Relaxed structures from a DFT study of Tl on Ga's site at the antiphase boundary on (110) in GaAs (F-43m); after sliding sideways from the ideal structure

They can include metastable forms, forms that only their symmetry keeps from distorting, and reference structures, such as a clean host or a free molecule. Many lattices were held, and may come from another functional. Learned potentials proposed many of the starting structures, and made any amorphous part.

A periodic cell with the fault and a point defect at one site (108 As, 107 Ga and 1 Tl atoms), relaxed in r2SCAN:
216
Lattice="0 11.3437 0 -12.0318 0 0 0 0 36.1827" pbc="T T T"
As -8.021 4.415 0.948
As -4.01 4.415 0.948
As 0 4.414 0.945
As -8.021 10.086 0.947
As -4.011 10.086 0.947
As 0 10.087 0.947
Ga -10.026 2.998 0.959
Ga -6.016 2.998 0.96
Ga -2.005 2.998 0.959
Ga -10.026 8.67 0.96
Ga -6.016 8.669 0.961
Ga -2.005 8.67 0.96
Ga -8.021 0.162 2.943
Ga -4.011 0.162 2.943
Ga 0 0.162 2.944
Ga -8.022 5.833 2.944
Ga -4.01 5.833 2.944
Ga 0 5.834 2.939
As -10.026 1.578 2.97
As -6.016 1.579 2.971
As -2.005 1.578 2.97
As -6.016 7.249 2.972
As -10.026 7.25 2.971
As -2.005 7.25 2.971
As -8.021 4.43 4.946
As -4.01 4.43 4.946
As 0 4.428 4.936
As -8.02 10.101 4.943
As -4.011 10.101 4.943
As 0 10.102 4.944
Ga -10.026 3.019 4.969
Ga -6.016 3.02 4.971
Ga -2.006 3.019 4.969
Ga -10.026 8.693 4.968
Ga -6.016 8.69 4.97
Ga -2.005 8.693 4.968
As -10.026 1.496 6.934
As -6.016 1.5 6.936
As -2.006 1.496 6.934
As -10.027 7.173 6.933
As -6.016 7.17 6.935
As -2.005 7.173 6.933
Ga -8.02 0.042 7.039
Ga -4.012 0.042 7.039
Ga 0 0.041 7.041
Ga -8.023 5.717 7.041
Ga -4.008 5.717 7.041
Ga 0 5.716 7.027
Ga -8.025 4.216 8.93
Ga -4.006 4.216 8.93
Ga 0 4.21 8.907
Ga -8.018 9.886 8.93
Ga -4.013 9.886 8.93
Ga 0 9.887 8.934
As -10.027 2.757 9.035
As -6.016 2.768 9.033
As -2.004 2.757 9.035
As -10.025 8.432 9.037
As -6.016 8.427 9.039
As -2.006 8.432 9.036
Ga -10.025 1.24 11.006
Ga -2.006 1.24 11.006
Ga -6.015 1.251 10.999
As -8.024 5.492 11.031
As -4.007 5.492 11.031
As 0.001 5.497 10.995
Ga -10.025 6.908 11
Ga -6.015 6.896 10.999
Ga -2.006 6.908 11
As -8.014 11.18 11.022
As -4.017 11.18 11.022
As 0.001 11.175 11.029
As -10.025 2.674 13.012
As -6.015 2.675 13.012
As -2.005 2.674 13.012
Ga -8.02 4.093 13.038
Ga -4.01 4.093 13.038
Ga 0 4.095 12.991
As -6.016 8.327 12.998
As -10.013 8.372 12.985
As -2.019 8.372 12.984
Ga -8 9.764 13.011
Ga -4.031 9.764 13.011
Ga 0 9.772 13.031
As 0 5.617 14.892
Ga -10.002 1.218 15.003
Ga -2.029 1.218 15.003
Ga -6.016 1.252 15.024
As -8.026 5.509 15.039
As -4.006 5.508 15.039
Ga -6.016 6.92 15.025
Ga -10.004 6.966 14.998
Ga -2.028 6.966 14.998
As -8.002 11.152 15.023
As -4.029 11.152 15.023
As 0 11.178 15.039
As -9.893 2.563 17.042
As -2.14 2.563 17.042
As -6.016 2.666 17.042
Ga -7.998 4.089 17.042
Ga -4.034 4.089 17.042
Tl -0.001 4.096 17.042
As -10.027 8.343 17.042
As -6.016 8.333 17.043
As -2.005 8.343 17.043
Ga -8.018 9.755 17.042
Ga -4.014 9.755 17.042
Ga 0 9.763 17.042
As -8.026 5.508 19.046
As -4.007 5.508 19.046
As 0 11.177 19.046
Ga -10.003 1.218 19.08
Ga -2.03 1.218 19.08
Ga -6.016 1.251 19.059
Ga -6.016 6.919 19.059
Ga -10.004 6.965 19.086
Ga -2.028 6.965 19.086
As -8.002 11.152 19.062
As -4.03 11.152 19.061
As 0 5.615 19.193
Ga -8.022 4.091 21.046
Ga -4.011 4.091 21.046
As -10.026 2.673 21.071
As -6.016 2.674 21.072
As -2.007 2.673 21.072
Ga -0.001 4.094 21.094
As -6.017 8.325 21.087
As -10.014 8.371 21.1
As -2.02 8.371 21.1
Ga -8.001 9.762 21.073
Ga -4.033 9.762 21.072
Ga -0.001 9.77 21.054
Ga -10.026 1.239 23.078
Ga -6.017 1.249 23.085
Ga -2.007 1.239 23.078
As -8.025 5.49 23.053
As -4.008 5.49 23.053
As -0.001 5.496 23.088
Ga -10.026 6.907 23.084
Ga -6.017 6.893 23.085
Ga -2.007 6.907 23.083
As -8.015 11.178 23.062
As -4.018 11.178 23.062
As -0.001 11.174 23.054
As -10.028 2.756 25.049
As -2.005 2.756 25.049
As -10.026 8.43 25.047
As -6.017 8.425 25.045
As -2.007 8.43 25.047
As -6.017 2.766 25.051
Ga -0.001 9.885 25.15
Ga -8.026 4.214 25.154
Ga -4.007 4.214 25.154
Ga -0.001 4.21 25.176
Ga -8.019 9.885 25.154
Ga -4.014 9.885 25.153
Ga -8.021 0.041 27.044
Ga -4.013 0.041 27.044
Ga -0.001 0.04 27.041
Ga -8.023 5.716 27.042
Ga -4.01 5.716 27.042
As -10.027 1.495 27.149
As -6.017 1.498 27.148
As -2.006 1.495 27.149
Ga -0.001 5.715 27.056
As -6.017 7.169 27.149
As -10.027 7.172 27.151
As -2.006 7.172 27.151
Ga -10.027 3.018 29.114
Ga -6.016 3.019 29.114
Ga -2.006 3.018 29.114
As -8.022 4.429 29.137
As -4.011 4.429 29.138
As -0.001 4.428 29.147
Ga -10.027 8.692 29.115
Ga -6.016 8.69 29.115
Ga -2.006 8.692 29.115
As -8.021 10.101 29.14
As -4.012 10.101 29.14
As -0.001 10.101 29.139
Ga -8.021 0.161 31.14
Ga -4.011 0.161 31.14
Ga 0 0.162 31.139
As -10.026 1.578 31.113
As -6.016 1.579 31.113
As -2.006 1.578 31.113
Ga -8.022 5.832 31.139
Ga -4.01 5.832 31.139
Ga 0 5.834 31.143
As -10.027 7.25 31.113
As -6.016 7.248 31.113
As -2.006 7.25 31.113
Ga -10.026 2.998 33.124
Ga -6.016 2.998 33.124
Ga -2.006 2.998 33.124
As -8.021 4.414 33.136
As -4.011 4.414 33.136
As 0 4.414 33.138
Ga -10.026 8.67 33.123
Ga -6.016 8.668 33.124
Ga -2.006 8.671 33.123
As -8.021 10.086 33.136
As -4.012 10.086 33.136
As 0 10.087 33.135
Ga -8.021 0.161 35.133
Ga -4.011 0.161 35.133
Ga 0 0.162 35.132
As -10.026 1.579 35.133
As -6.016 1.58 35.134
As -2.006 1.579 35.133
Ga -8.022 5.834 35.133
Ga -4.01 5.834 35.133
Ga 0 5.835 35.132
As -10.026 7.252 35.133
As -6.016 7.251 35.134
As -2.005 7.252 35.133
